Relaxed structures: Fm-3m Al(110) on I4/mcm Ir3Si(110)

8 cells of Al(110) on 3 of Ir3Si(110), with [001] along [001]; the film is strained by +0.1% and −1.4% in the plane and +0.7% along its normal. The learned potential PET-MAD placed the film on the substrate, for up to three pairs of terminations. DFT then relaxed up to 6 Å on each side of the interface, with the rest of the substrate held and the rest of the film rigid, and the same atoms of each slab alone.

The interface (Al72Ir72Si24), relaxed in r2SCAN+rVV10:
168
Lattice="-5.8343 5.4175 0 -4.6287 -10.835 0 0 0 40.32" pbc="T T F"
Ir -7.233 -7.797 7.182
Ir -5.342 -5.754 7.182
Ir -7.635 -2.379 7.182
Ir -2.202 -2.379 7.182
Ir -5.744 -0.336 7.182
Ir -0.311 -0.336 7.182
Si -4.892 -8.07 7.321
Si -7.681 -5.484 7.327
Si -5.294 -2.652 7.321
Si -8.083 -0.066 7.327
Si -2.65 -0.066 7.327
Si -5.696 2.765 7.321
Ir -9.204 -4.067 8.461
Ir -3.771 -4.067 8.461
Ir -4.173 1.351 8.461
Ir -3.575 -6.777 9.025
Ir -6.488 -4.063 9.029
Ir -3.977 -1.359 9.025
Ir -6.89 1.355 9.029
Ir -1.458 1.355 9.029
Ir -4.379 4.058 9.025
Ir -6.29 -6.773 9.489
Ir -6.692 -1.355 9.489
Ir -1.26 -1.355 9.489
Si -4.813 -8.143 10.902
Si -7.761 -5.404 10.901
Si -2.329 -5.404 10.901
Ir -10.144 -5.078 10.855
Ir -4.712 -5.078 10.855
Ir -8.264 -3.05 10.857
Ir -2.832 -3.05 10.857
Si -5.215 -2.725 10.902
Si -2.731 0.014 10.901
Ir -5.113 0.339 10.855
Ir -3.234 2.368 10.857
Si -5.617 2.692 10.902
Ir -6.288 -6.772 12.225
Ir -6.69 -1.354 12.225
Ir -1.258 -1.354 12.225
Ir -3.572 -6.772 12.71
Ir -6.489 -4.063 12.71
Ir -3.974 -1.354 12.71
Ir -6.891 1.354 12.71
Ir -1.459 1.354 12.71
Ir -4.376 4.063 12.71
Ir -9.205 -4.063 13.196
Ir -3.773 -4.063 13.196
Ir -4.175 1.354 13.196
Si -4.83 -8.126 14.559
Ir -7.215 -7.77 14.559
Ir -5.361 -5.773 14.559
Si -7.747 -5.417 14.559
Si -2.314 -5.417 14.559
Si -5.232 -2.709 14.559
Ir -7.617 -2.353 14.559
Ir -2.185 -2.353 14.559
Ir -5.763 -0.356 14.559
Ir -0.331 -0.356 14.559
Si -2.716 0 14.559
Si -5.633 2.709 14.559
Ir -9.203 -4.061 15.935
Ir -3.776 -4.069 15.925
Ir -4.174 1.355 15.92
Ir -6.079 -9.47 16.411
Ir -9 -6.769 16.412
Ir -3.576 -6.775 16.422
Ir -6.492 -4.063 16.433
Ir -3.981 -1.36 16.413
Ir -6.893 1.35 16.402
Ir -1.258 -1.351 16.85
Ir -6.283 -6.765 16.888
Ir -6.702 -1.361 16.887
Si -5.235 -2.706 18.241
Si -2.71 0.007 18.195
Si -5.633 2.697 18.191
Si -4.835 -8.118 18.262
Si -7.742 -5.425 18.255
Ir -10.131 -5.06 18.279
Ir -4.697 -5.077 18.287
Ir -2.836 -3.072 18.257
Ir -8.289 -3.047 18.311
Si -8.135 -0.018 18.266
Ir -5.123 0.351 18.253
Ir -3.241 2.363 18.253
Ir -1.24 -1.378 19.571
Ir -6.271 -6.788 19.701
Ir -6.668 -1.368 19.691
Ir -6.514 -4.077 20.14
Ir -3.938 -1.314 20.095
Ir -1.482 1.323 20.136
Ir -4.387 4.051 20.137
Ir -3.537 -6.746 20.229
Ir -6.896 1.34 20.173
Ir -3.756 -4.046 20.609
Ir -4.19 1.342 20.553
Ir -9.22 -4.068 20.738
Al -2.296 -2.434 21.63
Al -0.278 -0.28 21.634
Al -7.433 -8.002 21.717
Al -5.266 -2.632 21.709
Al -5.178 -5.527 21.779
Al -7.774 -2.48 21.849
Al -5.603 -0.139 21.792
Al -4.914 -8.06 21.857
Al -7.697 -5.496 21.85
Al -5.566 2.623 22.005
Al -2.344 -5.315 22.073
Al -2.84 0.089 22.056
Al -9.322 -4.214 23.492
Al -6.359 -6.841 23.759
Al -3.848 -3.468 23.799
Al -1.251 -1.409 23.802
Al -6.043 -1.635 23.984
Al -6.745 -4.268 24.557
Al -5.771 1.801 24.603
Al -6.006 -9.475 24.665
Al -8.882 -6.674 24.712
Al -3.578 -0.464 24.676
Al -3.942 -7.293 24.764
Al -7.962 0.153 24.791
Al -4.529 -4.871 26.175
Al -9.296 -4.254 26.196
Al -2.616 -2.841 26.174
Al -3.638 1.843 26.212
Al -6.405 -6.939 26.301
Al -7.419 -2.207 26.257
Al -0.757 -0.863 26.293
Al -5.61 -0.223 26.349
Al -5.895 -9.322 27.666
Al -4.008 -7.291 27.666
Al -8.812 -6.613 27.666
Al -6.925 -4.582 27.666
Al -5.039 -2.55 27.666
Al -3.152 -0.519 27.666
Al -7.956 0.158 27.666
Al -6.07 2.19 27.666
Al -6.41 -6.953 29.112
Al -4.524 -4.921 29.112
Al -9.327 -4.244 29.112
Al -2.637 -2.89 29.112
Al -7.441 -2.213 29.112
Al -0.751 -0.858 29.112
Al -5.555 -0.181 29.112
Al -3.668 1.851 29.112
Al -5.895 -9.324 30.491
Al -4.008 -7.293 30.491
Al -8.812 -6.616 30.491
Al -6.925 -4.584 30.491
Al -5.039 -2.552 30.491
Al -3.153 -0.521 30.491
Al -7.956 0.156 30.491
Al -6.07 2.188 30.491
Al -6.415 -6.96 31.966
Al -4.529 -4.928 31.966
Al -9.332 -4.251 31.966
Al -2.642 -2.897 31.966
Al -7.446 -2.219 31.966
Al -0.756 -0.865 31.966
Al -5.559 -0.188 31.966
Al -3.673 1.844 31.966
Al -5.901 -9.329 33.299
Al -4.015 -7.298 33.299
Al -8.818 -6.62 33.299
Al -6.932 -4.589 33.299
Al -5.045 -2.557 33.299
Al -3.159 -0.526 33.299
Al -7.962 0.151 33.299
Al -6.076 2.183 33.299

The strained slab of Fm-3m Al(110) alone (Al72), relaxed in r2SCAN+rVV10:
72
Lattice="-5.8343 5.4175 0 -4.6287 -10.835 0 0 0 25.6" pbc="T T F"
Al -5.897 -9.346 7.103
Al -4.011 -7.314 7.103
Al -8.814 -6.637 7.103
Al -6.928 -4.606 7.103
Al -5.041 -2.574 7.103
Al -3.155 -0.542 7.103
Al -7.959 0.135 7.103
Al -6.072 2.166 7.103
Al -6.412 -6.976 8.431
Al -4.526 -4.944 8.431
Al -9.33 -4.267 8.431
Al -2.639 -2.913 8.431
Al -7.443 -2.235 8.431
Al -0.753 -0.881 8.431
Al -5.557 -0.204 8.431
Al -3.67 1.828 8.431
Al -5.897 -9.345 9.927
Al -4.01 -7.314 9.927
Al -8.814 -6.636 9.927
Al -6.927 -4.605 9.927
Al -5.041 -2.573 9.927
Al -3.154 -0.542 9.927
Al -7.958 0.136 9.927
Al -6.071 2.167 9.927
Al -6.412 -6.975 11.318
Al -4.525 -4.943 11.318
Al -9.329 -4.266 11.318
Al -2.639 -2.911 11.318
Al -7.442 -2.234 11.318
Al -0.752 -0.88 11.318
Al -5.556 -0.203 11.318
Al -3.669 1.829 11.318
Al -5.896 -9.344 12.791
Al -4.009 -7.312 12.791
Al -8.813 -6.635 12.791
Al -6.926 -4.604 12.791
Al -5.04 -2.572 12.791
Al -3.153 -0.54 12.791
Al -7.957 0.137 12.791
Al -6.07 2.168 12.791
Al -6.411 -6.975 14.237
Al -4.525 -4.943 14.237
Al -9.328 -4.266 14.237
Al -2.638 -2.912 14.237
Al -7.442 -2.234 14.237
Al -0.752 -0.88 14.237
Al -5.555 -0.203 14.237
Al -3.669 1.829 14.237
Al -5.896 -9.346 15.615
Al -4.009 -7.315 15.615
Al -8.813 -6.637 15.615
Al -6.926 -4.606 15.615
Al -5.04 -2.574 15.615
Al -3.153 -0.543 15.615
Al -7.957 0.134 15.615
Al -6.07 2.166 15.615
Al -6.416 -6.982 17.091
Al -4.529 -4.95 17.091
Al -9.333 -4.273 17.091
Al -2.643 -2.918 17.091
Al -7.447 -2.241 17.091
Al -0.756 -0.887 17.091
Al -5.56 -0.21 17.091
Al -3.674 1.822 17.091
Al -5.902 -9.351 18.424
Al -4.015 -7.319 18.424
Al -8.819 -6.642 18.424
Al -6.933 -4.611 18.424
Al -5.046 -2.579 18.424
Al -3.16 -0.548 18.424
Al -7.963 0.13 18.424
Al -6.077 2.161 18.424

The interface (Al72Ir72Si24), relaxed in r2SCAN+rVV10:
168
Lattice="-5.8343 5.4175 0 -4.6287 -10.835 0 0 0 40.32" pbc="T T F"
Ir -6.488 -4.063 6.723
Ir -6.89 1.354 6.723
Ir -1.458 1.354 6.723
Ir -9.207 -4.067 6.988
Ir -3.775 -4.067 6.988
Ir -4.176 1.351 6.988
Si -4.829 -8.079 8.266
Ir -7.23 -7.776 8.279
Ir -5.348 -5.769 8.28
Si -7.747 -5.465 8.265
Si -5.231 -2.661 8.266
Ir -7.631 -2.359 8.279
Ir -2.199 -2.359 8.279
Ir -5.75 -0.352 8.28
Ir -0.318 -0.352 8.28
Si -8.149 -0.048 8.265
Si -2.716 -0.048 8.265
Si -5.633 2.756 8.266
Ir -9.204 -4.065 9.659
Ir -3.771 -4.065 9.659
Ir -4.173 1.352 9.659
Ir -3.575 -6.773 10.073
Ir -3.977 -1.355 10.073
Ir -4.379 4.062 10.073
Ir -6.087 -9.478 10.171
Ir -6.489 -4.061 10.171
Ir -6.891 1.357 10.171
Ir -6.291 -6.772 10.612
Ir -6.693 -1.354 10.612
Ir -1.26 -1.354 10.612
Si -4.83 -8.126 11.969
Si -7.747 -5.417 11.969
Si -2.314 -5.417 11.969
Ir -10.133 -5.062 11.969
Ir -4.7 -5.062 11.969
Ir -8.278 -3.065 11.969
Ir -2.846 -3.065 11.969
Si -5.232 -2.709 11.969
Si -2.716 0 11.969
Ir -5.102 0.356 11.969
Ir -3.248 2.353 11.969
Si -5.633 2.709 11.969
Ir -6.288 -6.772 13.332
Ir -6.69 -1.354 13.332
Ir -1.258 -1.354 13.332
Ir -3.572 -6.772 13.817
Ir -6.489 -4.063 13.817
Ir -3.974 -1.354 13.817
Ir -6.891 1.354 13.817
Ir -1.459 1.354 13.817
Ir -4.376 4.063 13.817
Ir -9.205 -4.063 14.303
Ir -3.773 -4.063 14.303
Ir -4.175 1.354 14.303
Si -4.827 -8.093 15.591
Si -5.248 -2.736 15.645
Ir -7.222 -7.775 15.663
Ir -5.387 -5.757 15.668
Si -7.774 -5.427 15.676
Ir -2.196 -2.358 15.695
Ir -7.613 -2.339 15.669
Ir -5.748 -0.362 15.698
Ir -0.34 -0.371 15.663
Si -8.12 0.027 15.653
Si -2.729 0.005 15.65
Si -5.659 2.678 15.683
Ir -3.771 -4.073 17.048
Ir -9.229 -4.038 16.993
Ir -4.201 1.339 17.089
Ir -3.583 -6.762 17.469
Ir -6.498 -4.055 17.543
Ir -1.498 1.374 17.481
Ir -4.391 4.069 17.479
Ir -4 -1.411 17.573
Ir -6.889 1.328 17.594
Ir -6.355 -6.771 17.976
Ir -1.227 -1.39 18.028
Ir -6.696 -1.361 18.054
Si -2.806 0.103 19.003
Si -4.809 -8.053 19.191
Si -7.808 -5.439 19.304
Ir -10.183 -4.957 19.266
Ir -8.305 -3.075 19.315
Si -5.186 -2.731 19.341
Ir -4.723 -5.117 19.359
Si -8.191 -0.135 19.41
Ir -2.767 -3.165 19.511
Ir -3.472 2.43 19.503
Si -5.822 2.645 19.504
Ir -5.174 0.297 19.571
Ir -6.329 -6.905 20.708
Ir -1.324 -0.949 20.779
Ir -6.791 -1.598 20.892
Al -3.152 0.661 21.398
Al -5.068 -9.375 21.46
Ir -3.744 -6.953 21.464
Ir -8.966 -6.009 21.484
Al -3.968 -4.292 21.497
Ir -4.078 -1.652 21.511
Al -8.117 -3.64 21.726
Al -1.89 -2.951 21.929
Al -5.703 0.311 22.017
Al -7.722 -7.858 22.49
Al -5.737 -5.646 22.67
Al -5.803 -2.817 22.99
Al -7.943 -0.848 23.103
Al -6.079 4.264 23.085
Al -4.544 -7.867 23.715
Al -8.182 -5.45 23.801
Al -3.79 -1.149 23.871
Al -1.967 0.963 23.887
Al -6.775 1.509 24.092
Al -8.09 -2.993 25.124
Al -7.199 -7.629 25.239
Al -3.48 -3.618 25.233
Al -6.265 -0.991 25.211
Al -5.379 -5.578 25.256
Al -1.567 -1.542 25.34
Al -4.406 1.136 25.278
Al -10.208 -4.9 25.356
Al -2.896 -6.016 26.6
Al -4.788 -7.954 26.657
Al -7.739 -5.307 26.684
Al -5.865 -3.27 26.717
Al -3.961 -1.25 26.726
Al -2.057 0.832 26.743
Al -4.978 3.498 26.681
Al -6.876 1.444 26.755
Al -7.215 -7.677 28.156
Al -5.329 -5.646 28.156
Al -10.132 -4.968 28.156
Al -3.442 -3.614 28.156
Al -8.246 -2.937 28.156
Al -1.556 -1.582 28.156
Al -6.36 -0.905 28.156
Al -4.473 1.126 28.156
Al -4.814 -8.017 29.602
Al -2.927 -5.985 29.602
Al -7.731 -5.308 29.602
Al -5.844 -3.276 29.602
Al -3.958 -1.245 29.602
Al -2.071 0.787 29.602
Al -6.875 1.464 29.602
Al -4.989 3.495 29.602
Al -7.215 -7.679 30.98
Al -5.329 -5.648 30.98
Al -10.132 -4.971 30.98
Al -3.442 -3.616 30.98
Al -8.246 -2.939 30.98
Al -1.556 -1.585 30.98
Al -6.359 -0.907 30.98
Al -4.473 1.124 30.98
Al -4.819 -8.023 32.456
Al -2.932 -5.992 32.456
Al -7.736 -5.315 32.456
Al -5.849 -3.283 32.456
Al -3.963 -1.252 32.456
Al -2.076 0.78 32.456
Al -6.88 1.457 32.456
Al -4.993 3.489 32.456
Al -7.222 -7.684 33.789
Al -5.335 -5.653 33.789
Al -10.139 -4.975 33.789
Al -3.449 -3.621 33.789
Al -8.252 -2.944 33.789
Al -1.562 -1.59 33.789
Al -6.366 -0.912 33.789
Al -4.479 1.119 33.789
